Relaxed point defects in K2SnPdS4 (I4/mcm)

Each is one defect in a periodic cell, named by the atoms that it adds and removes. Nearby atoms may have rearranged, and its site needn't be the most stable one. Unless it was free, the lattice is the bulk crystal's, which may come from another functional.

K in place of one S atom (K17Pd8S31Sn8, charge -2, atomic moments summing to 0.8 μB), loosely relaxed in r2SCAN+rVV10:
64
Lattice="-7.5655 -7.5655 0 7.5655 -7.5655 0 0 0 13.4251" pbc="T T T"
K -0.098 -15.007 0.01
K -3.667 -11.443 0.012
Pd -3.783 -7.559 0.006
Pd -0.147 -11.481 0.105
K 1.943 -9.382 1.084
S 1.26 -2.523 1.619
S 4.978 -8.836 1.738
S -2.522 -8.739 1.676
S -4.961 -6.3 1.672
S 2.503 -6.348 1.749
S -1.175 -4.949 1.689
S -1.245 -12.605 1.874
Sn 0.243 -11.156 3.235
Sn 0.077 -3.716 3.346
K 0.013 -15.05 3.381
K -3.685 -11.333 3.375
Sn -3.754 -7.53 3.371
Sn 3.842 -7.492 3.401
K -0.052 -7.516 3.499
K -3.729 -3.834 3.498
S -4.982 -8.765 5.021
S 2.551 -8.799 4.962
S 1.253 -4.974 5.013
S -1.184 -2.538 5.017
S 1.169 -12.603 5.114
S -1.223 -10.189 5.078
S -2.552 -6.334 5.087
S 5.019 -6.331 5.099
K -0.004 -15.11 6.721
Pd -0.015 -11.368 6.747
K -3.751 -11.341 6.713
K 3.687 -11.331 6.745
K 0.015 -7.657 6.74
Pd -3.786 -7.563 6.716
Pd 3.771 -7.573 6.704
Pd 0.002 -3.78 6.697
S 1.193 -12.571 8.446
S -1.231 -10.142 8.426
S -5.009 -8.787 8.361
S 2.565 -8.775 8.401
S -2.581 -6.357 8.401
S 4.966 -6.372 8.358
S 1.208 -5.018 8.372
S -1.248 -2.568 8.377
Sn 0.018 -3.753 10.019
K 3.721 -3.797 10.034
K -0.02 -0.044 10.038
Sn -0.12 -11.444 10.144
K 3.698 -11.303 10.057
Sn -3.807 -7.585 10.061
K 0.042 -7.639 10.056
Sn 3.801 -7.546 10.092
S -1.489 -12.817 11.487
S 5.011 -8.843 11.708
S 2.502 -6.35 11.724
S -1.195 -4.972 11.697
S 1.227 -2.553 11.732
S 1.086 -10.241 11.847
S -2.607 -8.799 11.762
S -5.018 -6.377 11.758
K -0.206 -7.356 13.322
K -3.583 -3.974 13.323
Pd 3.881 -7.466 13.411
Pd 0.026 -3.754 13.397

K in place of one Pd atom (K17Pd7S32Sn8, charge -1), loosely relaxed in r2SCAN+rVV10:
64
Lattice="-7.5655 -7.5655 0 7.5655 -7.5655 0 0 0 13.4251" pbc="T T T"
S 5.01 -8.795 1.65
S -2.577 -8.771 1.666
S -4.979 -6.371 1.655
S 2.581 -6.365 1.672
S -1.225 -4.986 1.653
S 1.196 -2.565 1.662
S -1.364 -12.756 2.001
S 1.395 -9.991 1.996
Sn 0.038 -11.392 3.352
Sn -3.782 -7.561 3.373
K 0.019 -7.583 3.408
Sn 3.811 -7.585 3.355
K -3.76 -3.789 3.392
Sn 0.008 -3.802 3.351
K 3.796 -3.802 3.409
K 0.007 -0.03 3.395
S -4.976 -8.795 5.05
S -1.198 -2.59 5.043
S 1.257 -12.606 5.058
S -1.183 -10.167 5.058
S 2.607 -8.774 5.06
S -2.551 -6.371 5.057
S 4.994 -6.387 5.067
S 1.215 -5.002 5.052
K -0.014 -15.103 6.707
K -3.704 -11.397 6.708
Pd 0.038 -11.387 6.706
K 3.753 -11.332 6.707
Pd -3.769 -7.578 6.709
K 0.049 -7.647 6.709
Pd 3.793 -7.575 6.709
Pd 0.011 -3.788 6.709
S 1.258 -12.609 8.359
S -1.181 -10.169 8.352
S -4.973 -8.8 8.361
S 2.609 -8.774 8.356
S -2.549 -6.376 8.37
S 4.996 -6.39 8.353
S 1.217 -4.997 8.373
S -1.197 -2.584 8.365
Sn -3.781 -7.573 10.047
K 0.022 -7.582 10.008
K -3.76 -3.79 10.018
K 3.795 -3.803 10.008
K 0.01 -0.03 10.021
Sn 0.039 -11.393 10.061
Sn 3.812 -7.587 10.064
Sn 0.009 -3.789 10.065
S -1.369 -12.754 11.411
S 1.398 -9.994 11.418
S 2.579 -6.366 11.742
S -2.576 -8.776 11.763
S 5.009 -8.794 11.775
S -4.979 -6.375 11.755
S -1.225 -4.981 11.753
S 1.196 -2.56 11.763
K -0.094 -14.993 13.421
K 3.64 -11.259 13.419
K -0.663 -10.697 13.42
Pd -3.778 -7.574 13.423
Pd 3.789 -7.576 13.423
K 0.117 -7.425 13.422
K 3.638 -3.904 13.422
Pd -0.021 -3.767 13.421

K in place of one Sn atom (K17Pd8S32Sn7, charge -3), relaxed in r2SCAN+rVV10:
64
Lattice="-7.5655 -7.5655 0 7.5655 -7.5655 0 0 0 13.4251" pbc="T T T"
Pd 3.784 -7.564 0.019
Pd 0.003 -3.781 0.002
S -1.378 -12.729 1.308
S 1.383 -9.966 1.31
S -4.981 -6.361 1.643
S -2.58 -8.761 1.657
S 5.01 -8.784 1.695
S 2.559 -6.333 1.685
S -1.208 -4.99 1.659
S 1.211 -2.574 1.668
Sn 3.784 -7.553 3.345
K 0.001 -14.872 3.354
K -3.537 -11.344 3.354
K -0.001 -11.343 3.354
K 3.536 -11.345 3.354
K 0.001 -7.802 3.354
Sn -3.781 -7.553 3.365
Sn 0 -3.786 3.355
S -5.008 -8.784 5.015
S -2.557 -6.332 5.024
S 1.209 -4.99 5.049
S -1.211 -2.573 5.04
S 2.581 -8.761 5.05
S 4.983 -6.359 5.065
S 1.381 -12.727 5.399
S -1.382 -9.963 5.399
K 0.03 -15.092 6.725
K 3.746 -11.375 6.725
K -3.748 -11.319 6.724
Pd -3.78 -7.565 6.69
K -0.026 -7.597 6.725
Pd 3.783 -7.566 6.719
Pd -0.001 -3.779 6.706
Pd 0.002 -11.346 6.811
S -1.247 -10.095 8.45
S -5.001 -8.786 8.359
S 2.579 -8.771 8.391
S 4.988 -6.363 8.398
S -2.563 -6.348 8.368
S 1.21 -4.987 8.384
S -1.211 -2.569 8.375
S 1.255 -12.596 8.468
Sn -3.783 -7.572 10.038
K 0.001 -15.089 10.066
K -3.743 -11.348 10.065
Sn 0.001 -11.338 10.067
K 3.745 -11.348 10.068
K 0.002 -7.602 10.067
Sn 3.786 -7.572 10.096
Sn 0.001 -3.772 10.067
S -1.253 -12.598 11.663
S 1.25 -10.096 11.684
S -2.576 -8.772 11.743
S -4.987 -6.363 11.734
S -1.209 -4.988 11.75
S 5.003 -8.787 11.774
S 2.566 -6.349 11.765
S 1.212 -2.569 11.759
Pd -0.001 -11.348 13.321
K -0.026 -15.095 13.408
K -3.744 -11.375 13.408
K 3.752 -11.321 13.41
Pd -3.783 -7.566 13.413
K 0.029 -7.597 13.408

K in place of one Sn atom (K17Pd8S32Sn7, charge -2, atomic moments summing to 0.7 μB), relaxed in r2SCAN+rVV10:
64
Lattice="-7.5655 -7.5655 0 7.5655 -7.5655 0 0 0 13.4251" pbc="T T T"
Pd 3.785 -7.564 0.02
Pd 0.003 -3.781 0.002
S -1.348 -12.7 1.278
S 1.352 -9.996 1.296
S -4.988 -6.354 1.648
S -2.573 -8.767 1.657
S 5.006 -8.781 1.694
S 2.566 -6.339 1.684
S -1.208 -4.991 1.66
S 1.212 -2.574 1.67
K 0.002 -14.945 3.354
K -0.001 -11.352 3.355
K -3.605 -11.344 3.354
K 3.604 -11.344 3.355
K 0.002 -7.735 3.354
Sn -3.781 -7.556 3.352
Sn 3.784 -7.556 3.355
Sn 0 -3.787 3.355
S -5.004 -8.78 5.013
S -2.563 -6.338 5.023
S 1.21 -4.991 5.049
S -1.211 -2.573 5.039
S 2.576 -8.766 5.051
S 4.99 -6.354 5.059
S 1.35 -12.698 5.43
S -1.351 -9.993 5.414
K -3.777 -11.335 6.73
K -7.554 -7.561 6.731
Pd -3.781 -7.565 6.686
K -0.012 -7.569 6.732
Pd 3.782 -7.562 6.718
K -3.788 -3.792 6.731
Pd 0 -3.779 6.707
Pd -0.002 -11.341 6.796
S -4.996 -8.781 8.354
S 2.581 -8.768 8.384
S -2.568 -6.351 8.364
S 4.988 -6.364 8.392
S 1.209 -4.987 8.383
S -1.21 -2.57 8.375
S 1.249 -12.594 8.471
S -1.253 -10.092 8.466
Sn -3.782 -7.571 10.04
K 0.002 -15.105 10.067
K 3.76 -11.35 10.067
K -3.759 -11.35 10.067
Sn 0.001 -11.338 10.067
K 0.001 -7.584 10.067
Sn 3.786 -7.571 10.092
Sn 0.001 -3.773 10.067
S -1.247 -12.595 11.663
S 1.255 -10.093 11.668
S -2.579 -8.769 11.749
S -4.986 -6.364 11.741
S 5 -8.782 11.778
S 2.57 -6.351 11.768
S -1.208 -4.987 11.751
S 1.211 -2.57 11.759
Pd 0.003 -11.341 13.338
K 3.778 -11.335 13.404
Pd -3.783 -7.565 13.415
K 0.014 -7.57 13.403
K 7.557 -7.561 13.402
K 3.79 -3.792 13.403

Pd in place of one S atom (K16Pd9S31Sn8, charge +2), loosely relaxed in r2SCAN+rVV10:
64
Lattice="-7.5655 -7.5655 0 7.5655 -7.5655 0 0 0 13.4251" pbc="T T T"
K -3.763 -11.327 0.014
Pd -0.039 -11.563 0.056
Pd 3.392 -7.632 0.053
Pd 1.741 -9.799 1.11
S 1.242 -2.489 1.646
S 3.955 -9.142 1.707
S -2.557 -8.781 1.652
S -5.01 -6.406 1.661
S 2.392 -6.27 1.726
S -1.145 -4.895 1.66
S -1.19 -12.662 1.781
Sn 0.297 -11.15 3.034
K 0.006 -15.084 3.432
K -3.638 -11.349 3.378
Sn -3.803 -7.62 3.363
K -0.13 -7.451 3.386
Sn 0.104 -3.729 3.36
Sn 3.477 -7.508 3.512
K -3.617 -3.978 3.495
S 1.263 -12.453 4.905
S -1.033 -10.122 4.851
S 1.286 -4.978 5.034
S -1.153 -2.565 5.047
S -4.995 -8.83 5.058
S 4.947 -6.459 5.081
S -2.602 -6.422 5.084
S 2.45 -8.782 5.233
Pd 0.088 -11.298 6.584
K -3.684 -11.362 6.694
Pd -3.8 -7.619 6.725
K -7.529 -7.53 6.722
K -0.041 -7.509 6.726
K -3.735 -3.77 6.745
Pd 0.07 -3.777 6.694
Pd 3.746 -7.584 6.8
S 1.26 -12.5 8.329
S -1.131 -10.111 8.277
S 1.289 -4.981 8.349
S -1.155 -2.565 8.34
S -5.007 -8.818 8.373
S -2.602 -6.376 8.38
S 5.025 -6.387 8.435
S 2.547 -8.772 8.486
K -3.733 -11.306 10.04
Sn 0.057 -11.283 10.025
Sn 0.108 -3.728 10.017
K -0.002 -15.121 10.058
Sn -3.806 -7.594 10.059
K -0.023 -7.524 10.055
Sn 3.767 -7.532 10.129
K -3.719 -3.768 10.066
S -1.205 -12.511 11.7
S -5.036 -6.411 11.749
S -1.105 -4.927 11.711
S 1.263 -2.513 11.745
S -2.568 -8.777 11.752
S 2.521 -6.257 11.768
S 4.81 -8.776 11.917
S 1.194 -10.238 12.066
K -3.592 -4.145 13.324
Pd -3.799 -7.598 13.415
K 7.51 -7.595 13.414
K -0.192 -7.389 13.385
Pd 0.057 -3.708 13.403

Pd in place of one S atom (K16Pd9S31Sn8, charge -2), loosely relaxed in r2SCAN+rVV10:
64
Lattice="-7.5655 -7.5655 0 7.5655 -7.5655 0 0 0 13.4251" pbc="T T T"
Pd 3.697 -7.668 0.023
Pd -3.794 -7.572 -0.001
S 4.957 -8.86 1.638
S 2.458 -6.456 1.626
S 1.272 -2.52 1.635
S -0.96 -12.306 1.696
Pd 1.86 -9.448 1.702
S -2.593 -8.78 1.668
S -5.001 -6.369 1.662
S -1.153 -4.934 1.658
Sn 0.408 -10.957 3.191
K -0.194 -14.9 3.332
K -3.564 -11.549 3.327
Sn 3.414 -7.958 3.343
Sn 0.078 -3.707 3.341
Sn -3.873 -7.647 3.365
K -0.14 -7.457 3.424
K -3.67 -3.921 3.417
S 1.2 -12.522 5.002
S -1.17 -10.151 4.983
S 4.746 -6.597 4.954
S 1.21 -4.982 5.042
S -1.201 -2.569 5.033
S -5.073 -8.853 5.051
S -2.651 -6.428 5.062
S 2.443 -8.912 5.335
K -0.098 -15.026 6.661
K -3.682 -11.441 6.661
Pd 0 -11.344 6.679
Pd -3.858 -7.638 6.714
K -0.071 -7.631 6.74
K -3.849 -3.855 6.744
Pd -0.007 -3.784 6.7
Pd 3.692 -7.652 6.81
S 1.204 -12.547 8.382
S -1.21 -10.135 8.371
S -5.06 -8.839 8.378
S -2.632 -6.413 8.372
S 4.965 -6.377 8.42
S 1.198 -5.001 8.367
S -1.227 -2.575 8.356
S 2.538 -8.811 8.525
K -0.04 -15.089 10.031
K 3.81 -3.821 10.031
Sn 0.026 -3.741 10.049
Sn 0.015 -11.316 10.12
Sn -3.841 -7.623 10.061
K -0.011 -7.558 10.062
Sn 3.79 -7.565 10.139
K -3.785 -3.792 10.066
S -1.311 -12.642 11.558
S 1.315 -10.016 11.684
S -5.009 -6.367 11.747
S -1.18 -4.949 11.748
S 1.246 -2.533 11.735
S -2.596 -8.794 11.754
S 5.015 -8.809 11.797
S 2.54 -6.352 11.799
K -0.074 -14.931 13.415
K -3.601 -11.429 13.417
Pd 0.215 -11.115 13.418
K -0.108 -7.549 13.379
K -3.783 -3.855 13.394
Pd 0.047 -3.732 13.407

Pd in place of one S atom (K16Pd9S31Sn8, charge +1, atomic moments summing to 0.8 μB), loosely relaxed in r2SCAN+rVV10:
64
Lattice="-7.5655 -7.5655 0 7.5655 -7.5655 0 0 0 13.4251" pbc="T T T"
K -3.765 -11.334 0.016
Pd 3.418 -7.614 0.041
Pd -0.046 -11.521 0.08
Pd 1.758 -9.826 1.168
S 1.226 -2.49 1.647
S 4.01 -9.125 1.684
S -2.557 -8.779 1.654
S -5 -6.398 1.666
S 2.389 -6.278 1.721
S -1.155 -4.911 1.661
S -1.233 -12.669 1.773
Sn 0.284 -11.182 3.026
K 0.004 -15.072 3.428
K -3.651 -11.351 3.376
Sn -3.798 -7.616 3.367
K -0.115 -7.484 3.386
Sn 0.092 -3.736 3.357
Sn 3.491 -7.523 3.493
K -3.644 -3.961 3.494
S 1.26 -12.475 4.91
S -1.044 -10.148 4.855
S 1.275 -4.985 5.03
S -1.162 -2.563 5.039
S -4.991 -8.829 5.057
S 4.944 -6.457 5.069
S -2.587 -6.419 5.078
S 2.456 -8.784 5.223
Pd 0.082 -11.307 6.595
K 0.041 -15.086 6.716
K -3.677 -11.353 6.695
Pd -3.796 -7.612 6.725
K -0.04 -7.529 6.725
K -3.751 -3.778 6.737
Pd 0.067 -3.77 6.691
Pd 3.757 -7.589 6.794
S 1.256 -12.499 8.34
S -1.128 -10.109 8.304
S 1.281 -4.983 8.348
S -1.161 -2.562 8.341
S -5.008 -8.815 8.378
S -2.599 -6.371 8.382
S 5.024 -6.372 8.424
S 2.555 -8.772 8.487
K -3.725 -11.309 10.04
Sn 0.097 -3.734 10.017
K -0.003 -15.113 10.056
Sn 0.07 -11.275 10.054
Sn -3.803 -7.594 10.058
K -0.015 -7.524 10.056
Sn 3.773 -7.517 10.123
K -3.727 -3.765 10.066
S -1.201 -12.515 11.712
S -5.033 -6.408 11.746
S -1.12 -4.937 11.705
S 1.245 -2.513 11.746
S -2.568 -8.779 11.752
S 2.522 -6.241 11.75
S 4.83 -8.762 11.9
S 1.203 -10.205 12.069
K -3.601 -4.138 13.322
Pd -3.802 -7.601 13.416
K 7.508 -7.574 13.417
K -0.169 -7.411 13.384
Pd 0.047 -3.721 13.403

Pd in place of one S atom (K16Pd9S31Sn8, charge -1, atomic moments summing to 0.8 μB), loosely relaxed in r2SCAN+rVV10:
64
Lattice="-7.5655 -7.5655 0 7.5655 -7.5655 0 0 0 13.4251" pbc="T T T"
K -0.061 -15.023 0.007
K -3.684 -11.423 0.008
Pd 0.132 -11.213 0.009
Pd 3.682 -7.698 0.023
S -1.161 -4.943 1.649
S 1.262 -2.535 1.648
S -1.072 -12.416 1.71
Pd 1.84 -9.424 1.678
S 4.87 -8.918 1.668
S -2.606 -8.786 1.667
S 2.397 -6.588 1.655
S -5.009 -6.375 1.656
Sn 0.354 -10.997 3.099
Sn 0.056 -3.727 3.348
K -0.132 -14.949 3.353
K -3.615 -11.486 3.352
Sn 3.552 -7.834 3.403
Sn -3.866 -7.633 3.365
K -0.157 -7.472 3.432
K -3.695 -3.924 3.414
S 1.202 -12.489 4.948
S -1.147 -10.148 4.936
S 4.828 -6.515 5.01
S 1.213 -4.985 5.043
S -1.207 -2.566 5.034
S -5.067 -8.84 5.051
S -2.651 -6.422 5.069
S 2.467 -8.891 5.248
Pd 0.015 -11.327 6.632
K -0.049 -15.039 6.683
K -3.697 -11.391 6.684
Pd -3.854 -7.629 6.718
K -0.063 -7.609 6.725
K -3.828 -3.847 6.726
Pd -0.003 -3.78 6.702
Pd 3.71 -7.637 6.788
S 1.213 -12.533 8.349
S -1.196 -10.127 8.34
S -5.054 -8.833 8.384
S -2.626 -6.408 8.372
S 4.964 -6.379 8.425
S 1.21 -4.99 8.365
S -1.217 -2.564 8.354
S 2.531 -8.818 8.487
Sn 0.034 -3.733 10.045
K -0.04 -15.062 10.057
K -3.725 -11.39 10.058
Sn 0.062 -11.271 10.068
Sn -3.833 -7.616 10.06
Sn 3.769 -7.589 10.123
K -0.015 -7.543 10.06
K -3.769 -3.798 10.061
S -1.165 -12.504 11.708
S 1.306 -10.028 11.745
S -5.015 -6.374 11.745
S -1.176 -4.944 11.74
S 1.246 -2.534 11.744
S -2.606 -8.801 11.755
S 5.014 -8.799 11.791
S 2.555 -6.365 11.799
Pd -3.806 -7.582 13.421
K -0.156 -7.541 13.365
K -3.777 -3.893 13.382
Pd 0.045 -3.739 13.409

Pd in place of one K atom (K15Pd9S32Sn8, charge +1), relaxed in r2SCAN+rVV10:
64
Lattice="-7.5655 -7.5655 0 7.5655 -7.5655 0 0 0 13.4251" pbc="T T T"
Pd 3.757 -7.564 0.002
Pd -0.052 -4.134 0.003
Pd -0.797 -1.497 0.013
S 0.835 -2.538 1.502
S -1.252 -12.56 1.65
S 1.218 -10.187 1.644
S 4.956 -8.844 1.566
S -4.946 -6.402 1.625
S -2.539 -8.81 1.676
S 2.626 -6.302 1.664
S -1.265 -5.216 1.732
K -7.463 -7.478 3.157
Sn -0.052 -11.342 3.335
Sn -3.683 -7.5 3.341
K 3.677 -11.345 3.36
K -3.802 -11.228 3.364
K 0.12 -7.612 3.367
Sn 3.931 -7.402 3.363
Sn -0.198 -3.822 3.385
S 1.201 -12.508 5.034
S -1.175 -10.061 5.036
S -4.926 -8.675 5.038
S 2.74 -8.652 5.035
S -2.479 -6.282 5.033
S 1.222 -4.843 5.032
S 5.133 -6.221 5.052
S -1.271 -2.5 5.055
Pd 0.027 -11.273 6.697
K 3.766 -11.334 6.705
K -3.737 -11.202 6.703
K -7.449 -7.523 6.708
Pd -3.696 -7.48 6.701
K 0.089 -7.482 6.707
Pd 3.936 -7.441 6.711
Pd -0.008 -3.663 6.717
S 1.21 -12.505 8.365
S -1.167 -10.058 8.358
S -4.92 -8.682 8.359
S 2.746 -8.661 8.377
S -2.47 -6.288 8.373
S 5.134 -6.228 8.381
S 1.225 -4.835 8.411
S -1.269 -2.496 8.372
K -3.789 -11.235 10.04
K 0.124 -7.605 10.047
K 3.683 -11.35 10.05
Sn -0.039 -11.336 10.061
Sn -3.676 -7.511 10.057
Sn 3.937 -7.424 10.063
Sn -0.193 -3.808 10.052
K -7.458 -7.483 10.259
S -1.249 -12.556 11.736
S -2.536 -8.814 11.735
S -1.269 -5.208 11.689
S 1.222 -10.185 11.763
S -4.939 -6.402 11.764
S 2.629 -6.312 11.751
S 4.954 -8.853 11.878
S 0.828 -2.523 11.94
Pd -0.002 -11.399 13.409
K -3.742 -11.292 13.418
K 0.014 -7.722 13.418
Pd -3.737 -7.618 13.412
K -3.831 -3.934 13.419

Pd in place of one Sn atom (K16Pd9S32Sn7, charge -2), relaxed in r2SCAN+rVV10:
64
Lattice="-7.5655 -7.5655 0 7.5655 -7.5655 0 0 0 13.4251" pbc="T T T"
K -0.056 -14.95 0.034
K 0.054 -7.728 0.04
Pd 3.783 -7.561 0.032
Pd -0.006 -3.775 0.004
S -1.324 -12.213 1.581
S 1.308 -10.476 1.612
S -2.607 -8.782 1.623
S -4.972 -6.338 1.617
S 5.025 -8.729 1.7
S 2.542 -6.391 1.693
S -1.182 -5.027 1.656
S 1.174 -2.543 1.673
Sn -3.784 -7.553 3.312
K 0 -14.72 3.355
Pd 0.003 -11.441 3.353
K -3.687 -11.344 3.353
K 3.689 -11.344 3.354
K 0 -8.065 3.354
Sn 3.785 -7.554 3.396
Sn 0 -3.801 3.355
S -5.023 -8.73 5.008
S -2.539 -6.392 5.015
S -1.173 -2.542 5.037
S 1.328 -12.216 5.127
S -1.304 -10.481 5.094
S 2.608 -8.783 5.085
S 4.973 -6.338 5.092
S 1.183 -5.028 5.054
K 0.058 -14.951 6.675
K -0.051 -7.728 6.668
Pd -3.781 -7.562 6.675
Pd 3.785 -7.561 6.739
K -3.735 -3.773 6.729
Pd 0.007 -3.774 6.705
K 3.753 -3.779 6.725
Pd 0.004 -11.343 6.808
S -5.017 -8.76 8.343
S -2.549 -6.365 8.347
S 2.579 -8.774 8.409
S 4.985 -6.352 8.413
S 1.191 -5.005 8.384
S -1.183 -2.537 8.369
S 1.285 -12.563 8.47
S -1.29 -10.112 8.463
Sn -3.781 -7.566 10.03
K 0.001 -15.101 10.067
Sn 0.002 -11.329 10.066
K 0 -7.572 10.066
Sn 3.782 -7.566 10.103
K -3.769 -3.78 10.067
Sn 0.001 -3.764 10.068
K 3.772 -3.78 10.067
S -1.281 -12.562 11.663
S 1.293 -10.111 11.668
S -2.577 -8.774 11.725
S -4.984 -6.35 11.72
S 5.019 -8.759 11.79
S 2.55 -6.364 11.786
S -1.19 -5.005 11.75
S 1.185 -2.537 11.766
Pd -0.002 -11.338 13.324
Pd -3.785 -7.562 13.392
K -3.751 -3.778 13.409
K 3.737 -3.773 13.405

Pd in place of one Sn atom (K16Pd9S32Sn7, charge -1, atomic moments summing to 0.7 μB), loosely relaxed in r2SCAN+rVV10:
64
Lattice="-7.5655 -7.5655 0 7.5655 -7.5655 0 0 0 13.4251" pbc="T T T"
K -0.03 -15.028 0.011
K 0.028 -7.652 0.015
Pd 3.783 -7.56 0.033
S -1.218 -12.309 1.589
S 1.186 -10.393 1.622
S -2.587 -8.779 1.623
S -4.982 -6.343 1.613
S 5.006 -8.743 1.702
S 2.558 -6.376 1.695
S -1.195 -5.011 1.655
S 1.191 -2.559 1.67
Sn -3.781 -7.553 3.305
K 0.001 -14.876 3.354
Pd 0.002 -11.422 3.354
K -3.675 -11.342 3.354
K 3.677 -11.342 3.355
K 0 -7.865 3.355
Sn 3.783 -7.553 3.402
Sn 0.001 -3.798 3.355
S -5.004 -8.743 5.005
S -2.556 -6.376 5.012
S -1.19 -2.559 5.039
S 1.219 -12.31 5.121
S -1.184 -10.394 5.088
S 2.589 -8.779 5.083
S 4.984 -6.343 5.094
S 1.196 -5.011 5.054
K 0.032 -15.029 6.697
K -0.026 -7.652 6.694
Pd -3.781 -7.56 6.673
Pd 3.784 -7.563 6.739
K -3.76 -3.778 6.718
Pd 0.007 -3.775 6.71
K 3.776 -3.776 6.713
Pd 0.007 -11.343 6.836
S -5.004 -8.765 8.337
S -2.557 -6.358 8.344
S 2.581 -8.772 8.403
S 4.984 -6.355 8.408
S 1.202 -4.997 8.382
S -1.195 -2.549 8.369
S 1.272 -12.573 8.465
S -1.271 -10.106 8.453
Sn -3.78 -7.566 10.029
K 0 -15.12 10.067
Sn 0.001 -11.332 10.067
K 0.001 -7.562 10.067
Sn 3.782 -7.566 10.103
K -3.768 -3.779 10.068
Sn 0.001 -3.767 10.067
K 3.769 -3.779 10.066
S -1.27 -12.571 11.67
S 1.272 -10.106 11.682
S -2.579 -8.773 11.729
S -4.983 -6.355 11.724
S 5.006 -8.765 11.795
S 2.559 -6.358 11.788
S -1.201 -4.997 11.752
S 1.197 -2.548 11.766
Pd -0.005 -11.343 13.3
Pd -3.783 -7.563 13.392
K -3.775 -3.776 13.421
Pd 0.001 -3.782 13.423
K 3.761 -3.778 13.416

Sn in place of one S atom (K16Pd8S31Sn9, charge -2), relaxed in r2SCAN+rVV10:
64
Lattice="-7.5655 -7.5655 0 7.5655 -7.5655 0 0 0 13.4251" pbc="T T T"
K -0.019 -14.986 0.001
K -3.646 -11.361 0
Pd -3.794 -7.567 0.001
Pd 3.783 -7.562 0.009
Sn 1.441 -9.921 1.414
S 1.282 -2.497 1.628
S -2.51 -8.721 1.679
S 5.058 -8.738 1.684
S -4.964 -6.275 1.671
S 2.593 -6.279 1.67
S -1.14 -4.922 1.682
S -1.209 -12.547 1.766
Sn -3.791 -7.548 3.345
Sn 3.792 -7.533 3.336
Sn 0.095 -3.694 3.341
K 0.002 -15.011 3.364
K -3.667 -11.324 3.36
Sn 0.106 -11.244 3.405
K -0.057 -7.48 3.417
K -3.697 -3.827 3.435
S -5.012 -8.787 5.014
S 2.556 -8.78 4.991
S 1.24 -4.964 5.034
S -1.178 -2.541 5.028
S -2.583 -6.363 5.073
S 4.969 -6.368 5.074
S 1.156 -12.621 5.161
S -1.277 -10.188 5.16
K 3.685 -11.378 6.725
K -0.036 -7.661 6.721
Pd -3.809 -7.586 6.706
Pd 3.751 -7.591 6.703
K 7.559 -7.56 6.722
Pd -0.004 -3.785 6.696
K 3.784 -3.784 6.72
Pd -0.051 -11.394 6.801
S 1.196 -12.598 8.447
S -5.029 -8.807 8.37
S 2.561 -8.79 8.39
S -2.596 -6.379 8.378
S 4.956 -6.391 8.357
S 1.197 -5.021 8.36
S -1.242 -2.582 8.357
S -1.253 -10.153 8.453
Sn 0.025 -3.751 10.028
K 3.758 -3.799 10.046
K -0.015 -0.021 10.05
Sn -0.082 -11.432 10.132
K 3.72 -11.352 10.063
Sn -3.812 -7.598 10.066
K 0 -7.63 10.06
Sn 3.789 -7.57 10.088
S -1.434 -12.778 11.543
S -2.568 -8.807 11.716
S -5.022 -6.346 11.71
S -1.173 -4.957 11.71
S 1.25 -2.537 11.709
S 1.158 -10.192 11.761
S 4.973 -8.818 11.772
S 2.536 -6.377 11.759
K -0.127 -7.379 13.347
K -3.585 -3.92 13.35
Pd -0.093 -11.431 13.394
Pd 0.057 -3.734 13.397

Sn in place of one S atom (K16Pd8S31Sn9, charge -1, atomic moments summing to 0.6 μB), relaxed in r2SCAN+rVV10:
64
Lattice="-7.5655 -7.5655 0 7.5655 -7.5655 0 0 0 13.4251" pbc="T T T"
K -0.04 -14.998 -0.001
K -3.658 -11.385 -0.001
Pd -3.79 -7.57 -0.001
Pd 3.779 -7.565 0.007
Sn 1.442 -9.911 1.406
S 1.272 -2.51 1.621
S -2.536 -8.73 1.668
S 5.045 -8.744 1.676
S -4.957 -6.307 1.655
S 2.591 -6.297 1.665
S -1.14 -4.923 1.667
S -1.179 -12.522 1.758
Sn 3.79 -7.541 3.343
Sn 0.088 -3.699 3.342
K -0.005 -15.017 3.362
K -3.67 -11.342 3.361
Sn 0.106 -11.249 3.438
Sn -3.787 -7.551 3.354
K -0.048 -7.484 3.431
K -3.7 -3.82 3.433
S -5.007 -8.778 5.021
S 2.556 -8.784 4.998
S 1.231 -4.965 5.04
S -1.182 -2.552 5.032
S -2.585 -6.358 5.074
S 4.971 -6.369 5.07
S 1.162 -12.632 5.17
S -1.281 -10.181 5.16
K 3.689 -11.369 6.727
K -0.024 -7.655 6.727
Pd -3.803 -7.58 6.709
Pd 3.752 -7.59 6.703
K 7.545 -7.563 6.723
Pd 0 -3.782 6.696
K 3.784 -3.796 6.721
Pd -0.041 -11.387 6.796
S -1.236 -2.585 8.348
S 1.193 -12.596 8.443
S -1.253 -10.151 8.437
S -5.018 -8.799 8.36
S 2.561 -8.788 8.384
S -2.594 -6.376 8.379
S 4.956 -6.392 8.357
S 1.196 -5.015 8.356
K 7.542 -7.587 10.048
Sn 0.026 -3.75 10.025
K 3.758 -3.806 10.047
Sn -0.086 -11.426 10.123
K 3.719 -11.34 10.057
Sn -3.809 -7.596 10.059
K 0.006 -7.628 10.055
Sn 3.782 -7.571 10.083
S -1.426 -12.768 11.546
S 1.164 -10.181 11.737
S -5.003 -6.367 11.746
S -1.168 -4.949 11.72
S 1.238 -2.54 11.724
S -2.585 -8.785 11.755
S 4.969 -8.807 11.776
S 2.539 -6.38 11.765
K -0.112 -7.371 13.34
K -3.585 -3.894 13.34
Pd -0.075 -11.417 13.388
Pd 0.051 -3.733 13.397
